Relaxed structures from a DFT study of CO adsorbed on Ru(0001) precovered with 5.9 CO per nm²

They can include metastable forms and reference structures, such as a clean host or a free molecule. Learned potentials proposed many of the starting structures, and made any amorphous part.

A slab (C7O7Ru64), relaxed in rev-vdW-DF2 with the first 32 atoms held:
78
Lattice="10.8425 0 0 -5.4212 9.3898 0 0 0 22.5" pbc="T T F"
Ru 0 1.565 6
Ru 2.711 1.565 6
Ru 5.421 1.565 6
Ru 8.132 1.565 6
Ru -1.355 3.912 6
Ru 1.355 3.912 6
Ru 4.066 3.912 6
Ru 6.777 3.912 6
Ru -2.711 6.26 6
Ru 0 6.26 6
Ru 2.711 6.26 6
Ru 5.421 6.26 6
Ru -4.066 8.607 6
Ru -1.355 8.607 6
Ru 1.355 8.607 6
Ru 4.066 8.607 6
Ru 1.355 0.783 8.138
Ru 4.066 0.783 8.138
Ru 6.777 0.783 8.138
Ru 9.487 0.783 8.138
Ru 0 3.13 8.138
Ru 2.711 3.13 8.138
Ru 5.421 3.13 8.138
Ru 8.132 3.13 8.138
Ru -1.355 5.477 8.138
Ru 1.355 5.477 8.138
Ru 4.066 5.477 8.138
Ru 6.777 5.477 8.138
Ru -2.711 7.825 8.138
Ru 0 7.825 8.138
Ru 2.711 7.825 8.138
Ru 5.421 7.825 8.138
Ru 5.439 1.548 10.263
Ru 8.129 1.547 10.263
Ru -0.01 1.571 10.256
Ru 2.734 1.571 10.254
Ru -1.342 3.925 10.263
Ru 1.361 3.89 10.265
Ru 4.067 3.928 10.265
Ru 6.782 3.91 10.255
Ru -2.687 6.254 10.263
Ru 0.006 6.258 10.256
Ru 2.719 6.255 10.256
Ru 5.408 6.252 10.265
Ru -4.059 8.585 10.255
Ru -1.365 8.613 10.267
Ru 1.361 8.603 10.256
Ru 4.088 8.614 10.265
Ru 4.058 0.779 12.313
Ru 6.78 0.782 12.325
Ru 9.5 0.784 12.314
Ru 0.004 3.12 12.314
Ru 2.711 3.124 12.314
Ru -1.353 5.475 12.325
Ru 4.069 5.476 12.326
Ru -2.712 7.833 12.314
Ru 5.428 7.83 12.315
Ru 1.359 0.782 12.443
Ru 5.397 3.111 12.434
Ru 8.162 3.112 12.432
Ru 1.358 5.43 12.429
Ru 6.781 5.506 12.434
Ru -0.036 7.846 12.426
Ru 2.755 7.847 12.429
C 1.348 0.828 14.336
C 5.121 2.963 14.305
C 8.392 2.954 14.308
C 1.351 5.171 14.308
C 6.759 5.779 14.311
C -0.3 8.012 14.298
C 2.976 8.005 14.306
O 4.968 2.877 15.448
O -0.441 8.104 15.443
O 1.342 0.86 15.492
O 8.518 2.864 15.455
O 1.347 5.029 15.456
O 6.747 5.929 15.458
O 3.096 8.095 15.453

A slab (C7O7Ru64), relaxed in rev-vdW-DF2 with the first 32 atoms held:
78
Lattice="10.8425 0 0 -5.4212 9.3898 0 0 0 22.5" pbc="T T F"
Ru 0 1.565 6
Ru 2.711 1.565 6
Ru 5.421 1.565 6
Ru 8.132 1.565 6
Ru -1.355 3.912 6
Ru 1.355 3.912 6
Ru 4.066 3.912 6
Ru 6.777 3.912 6
Ru -2.711 6.26 6
Ru 0 6.26 6
Ru 2.711 6.26 6
Ru 5.421 6.26 6
Ru -4.066 8.607 6
Ru -1.355 8.607 6
Ru 1.355 8.607 6
Ru 4.066 8.607 6
Ru 1.355 0.783 8.138
Ru 4.066 0.783 8.138
Ru 6.777 0.783 8.138
Ru 9.487 0.783 8.138
Ru 0 3.13 8.138
Ru 2.711 3.13 8.138
Ru 5.421 3.13 8.138
Ru 8.132 3.13 8.138
Ru -1.355 5.477 8.138
Ru 1.355 5.477 8.138
Ru 4.066 5.477 8.138
Ru 6.777 5.477 8.138
Ru -2.711 7.825 8.138
Ru 0 7.825 8.138
Ru 2.711 7.825 8.138
Ru 5.421 7.825 8.138
Ru 8.135 1.543 10.248
Ru 2.734 1.564 10.249
Ru 6.772 3.918 10.248
Ru -0.003 6.272 10.249
Ru 2.73 6.258 10.249
Ru -4.066 8.594 10.247
Ru -0.007 1.566 10.262
Ru 5.437 1.552 10.266
Ru -1.337 3.918 10.257
Ru 1.363 3.895 10.258
Ru 4.062 3.919 10.265
Ru -2.707 6.244 10.263
Ru 5.429 6.255 10.306
Ru -1.343 8.616 10.266
Ru 1.347 8.6 10.268
Ru 4.084 8.61 10.262
Ru 4.084 0.767 12.318
Ru 6.762 0.774 12.319
Ru 9.494 0.787 12.314
Ru -0.001 3.129 12.306
Ru 2.706 3.133 12.313
Ru -1.351 5.472 12.313
Ru 0.004 7.842 12.318
Ru 1.342 0.799 12.432
Ru 5.398 3.101 12.42
Ru 8.158 3.135 12.43
Ru 1.349 5.452 12.435
Ru 4.048 5.465 12.39
Ru 6.795 5.465 12.392
Ru -2.674 7.817 12.419
Ru 5.425 7.846 12.39
Ru 2.706 7.857 12.422
C 5.435 6.257 13.782
C 1.176 1.004 14.31
C 5.156 2.952 14.3
C 8.358 3.171 14.314
C 1.253 5.265 14.319
C -2.443 7.726 14.303
C 2.676 8.138 14.302
O 5.41 6.263 14.976
O 5.02 2.863 15.444
O -2.31 7.679 15.45
O 2.657 8.301 15.445
O 1.077 1.123 15.456
O 8.476 3.195 15.464
O 1.2 5.152 15.468

A slab (C7O7Ru64), relaxed in rev-vdW-DF2 with the first 32 atoms held:
78
Lattice="10.8425 0 0 -5.4212 9.3898 0 0 0 22.5" pbc="T T F"
Ru 0 1.565 6
Ru 2.711 1.565 6
Ru 5.421 1.565 6
Ru 8.132 1.565 6
Ru -1.355 3.912 6
Ru 1.355 3.912 6
Ru 4.066 3.912 6
Ru 6.777 3.912 6
Ru -2.711 6.26 6
Ru 0 6.26 6
Ru 2.711 6.26 6
Ru 5.421 6.26 6
Ru -4.066 8.607 6
Ru -1.355 8.607 6
Ru 1.355 8.607 6
Ru 4.066 8.607 6
Ru 1.355 0.783 8.138
Ru 4.066 0.783 8.138
Ru 6.777 0.783 8.138
Ru 9.487 0.783 8.138
Ru 0 3.13 8.138
Ru 2.711 3.13 8.138
Ru 5.421 3.13 8.138
Ru 8.132 3.13 8.138
Ru -1.355 5.477 8.138
Ru 1.355 5.477 8.138
Ru 4.066 5.477 8.138
Ru 6.777 5.477 8.138
Ru -2.711 7.825 8.138
Ru 0 7.825 8.138
Ru 2.711 7.825 8.138
Ru 5.421 7.825 8.138
Ru 5.418 1.579 10.246
Ru 8.158 1.562 10.247
Ru 2.712 1.549 10.264
Ru 0.008 1.55 10.265
Ru -1.343 3.928 10.255
Ru 1.362 3.913 10.255
Ru 4.072 3.919 10.274
Ru 6.778 3.904 10.274
Ru -2.705 6.246 10.256
Ru -0.008 6.258 10.265
Ru 2.734 6.264 10.252
Ru 5.443 6.257 10.265
Ru -4.058 8.616 10.258
Ru -1.333 8.616 10.261
Ru 1.364 8.592 10.258
Ru 4.06 8.616 10.272
Ru 1.363 0.785 12.325
Ru 4.079 0.781 12.314
Ru 9.49 0.782 12.323
Ru 5.429 3.149 12.319
Ru -1.345 5.5 12.321
Ru 4.093 5.478 12.318
Ru 6.764 5.485 12.32
Ru 0 7.826 12.31
Ru 2.712 7.835 12.313
Ru 6.775 0.763 12.436
Ru 0.008 3.113 12.418
Ru 2.751 3.118 12.428
Ru 8.125 3.161 12.424
Ru 1.366 5.516 12.436
Ru -2.68 7.832 12.436
Ru 5.398 7.84 12.434
C 6.692 0.544 14.316
C 0.037 2.874 14.302
C 3.186 3.031 14.274
C 7.858 3.521 14.268
C 1.333 5.817 14.308
C -2.507 7.839 14.324
C 5.117 7.93 14.307
O 0.059 2.733 15.449
O 3.437 2.996 15.404
O 7.705 3.729 15.397
O 6.645 0.416 15.465
O 1.317 5.987 15.452
O -2.408 7.843 15.476
O 4.952 7.986 15.452

A slab (C7O7Ru64), relaxed in rev-vdW-DF2 with the first 32 atoms held:
78
Lattice="10.8425 0 0 -5.4212 9.3898 0 0 0 22.5" pbc="T T F"
Ru 0 1.565 6
Ru 2.711 1.565 6
Ru 5.421 1.565 6
Ru 8.132 1.565 6
Ru -1.355 3.912 6
Ru 1.355 3.912 6
Ru 4.066 3.912 6
Ru 6.777 3.912 6
Ru -2.711 6.26 6
Ru 0 6.26 6
Ru 2.711 6.26 6
Ru 5.421 6.26 6
Ru -4.066 8.607 6
Ru -1.355 8.607 6
Ru 1.355 8.607 6
Ru 4.066 8.607 6
Ru 1.355 0.783 8.138
Ru 4.066 0.783 8.138
Ru 6.777 0.783 8.138
Ru 9.487 0.783 8.138
Ru 0 3.13 8.138
Ru 2.711 3.13 8.138
Ru 5.421 3.13 8.138
Ru 8.132 3.13 8.138
Ru -1.355 5.477 8.138
Ru 1.355 5.477 8.138
Ru 4.066 5.477 8.138
Ru 6.777 5.477 8.138
Ru -2.711 7.825 8.138
Ru 0 7.825 8.138
Ru 2.711 7.825 8.138
Ru 5.421 7.825 8.138
Ru 8.137 1.566 10.249
Ru -1.355 8.611 10.244
Ru 0.016 1.567 10.25
Ru 2.709 1.554 10.303
Ru 5.433 1.561 10.274
Ru -1.356 3.911 10.257
Ru 1.374 3.921 10.252
Ru 4.074 3.894 10.257
Ru 6.777 3.923 10.264
Ru -2.695 6.237 10.256
Ru -0.004 6.244 10.255
Ru 2.702 6.266 10.256
Ru 5.443 6.267 10.256
Ru -4.067 8.621 10.267
Ru 1.373 8.615 10.262
Ru 4.074 8.59 10.263
Ru 6.76 0.789 12.319
Ru 5.425 3.132 12.313
Ru -1.353 5.488 12.32
Ru 1.368 5.484 12.31
Ru 6.771 5.482 12.313
Ru 2.716 7.815 12.311
Ru 5.418 7.825 12.314
Ru 9.491 0.745 12.425
Ru 1.34 0.779 12.391
Ru 4.096 0.779 12.391
Ru 0.015 3.17 12.409
Ru 2.717 3.156 12.383
Ru 8.089 3.156 12.433
Ru 4.067 5.48 12.44
Ru -2.729 7.797 12.421
Ru 0.024 7.832 12.431
C 2.785 1.581 13.787
C 9.486 0.515 14.307
C 7.719 3.312 14.288
C 0.069 3.446 14.29
C 4.067 5.492 14.334
C -2.983 7.657 14.3
C 0.22 7.863 14.317
O 2.713 1.573 14.978
O 7.518 3.398 15.425
O 0.091 3.609 15.434
O -3.128 7.576 15.443
O 9.48 0.39 15.457
O 4.068 5.499 15.49
O 0.336 7.881 15.467

A slab (C7O7Ru64), relaxed in rev-vdW-DF2 with the first 32 atoms held:
78
Lattice="10.8425 0 0 -5.4212 9.3898 0 0 0 22.5" pbc="T T F"
Ru 0 1.565 6
Ru 2.711 1.565 6
Ru 5.421 1.565 6
Ru 8.132 1.565 6
Ru -1.355 3.912 6
Ru 1.355 3.912 6
Ru 4.066 3.912 6
Ru 6.777 3.912 6
Ru -2.711 6.26 6
Ru 0 6.26 6
Ru 2.711 6.26 6
Ru 5.421 6.26 6
Ru -4.066 8.607 6
Ru -1.355 8.607 6
Ru 1.355 8.607 6
Ru 4.066 8.607 6
Ru 1.355 0.783 8.138
Ru 4.066 0.783 8.138
Ru 6.777 0.783 8.138
Ru 9.487 0.783 8.138
Ru 0 3.13 8.138
Ru 2.711 3.13 8.138
Ru 5.421 3.13 8.138
Ru 8.132 3.13 8.138
Ru -1.355 5.477 8.138
Ru 1.355 5.477 8.138
Ru 4.066 5.477 8.138
Ru 6.777 5.477 8.138
Ru -2.711 7.825 8.138
Ru 0 7.825 8.138
Ru 2.711 7.825 8.138
Ru 5.421 7.825 8.138
Ru 8.148 1.543 10.245
Ru 6.769 3.909 10.246
Ru 2.721 6.247 10.246
Ru -0.007 1.563 10.271
Ru 2.731 1.554 10.258
Ru 5.424 1.565 10.259
Ru -1.335 3.913 10.258
Ru 1.361 3.89 10.252
Ru 4.068 3.909 10.307
Ru -2.697 6.242 10.257
Ru -0.008 6.271 10.26
Ru 5.429 6.257 10.277
Ru -4.068 8.593 10.252
Ru -1.341 8.602 10.256
Ru 1.352 8.585 10.25
Ru 4.081 8.613 10.268
Ru 4.063 0.753 12.31
Ru 9.493 0.785 12.325
Ru -0.001 3.119 12.313
Ru -1.351 5.474 12.311
Ru 6.784 5.477 12.313
Ru -0.009 7.809 12.321
Ru 5.424 7.795 12.322
Ru 1.343 0.792 12.43
Ru 6.749 0.769 12.415
Ru 2.702 3.11 12.382
Ru 5.431 3.121 12.377
Ru 8.15 3.139 12.427
Ru 1.325 5.458 12.424
Ru 4.08 5.481 12.389
Ru -2.695 7.791 12.439
Ru 2.748 7.812 12.427
C 4.11 3.89 13.798
C 6.403 0.764 14.282
C 1.199 0.965 14.314
C 8.29 3.341 14.307
C 1.047 5.371 14.301
C -2.572 7.592 14.32
C 3.09 7.803 14.294
O 4.058 3.894 14.989
O 6.2 0.758 15.42
O 0.888 5.32 15.445
O 3.287 7.805 15.434
O 1.114 1.061 15.463
O 8.371 3.46 15.454
O -2.494 7.476 15.469
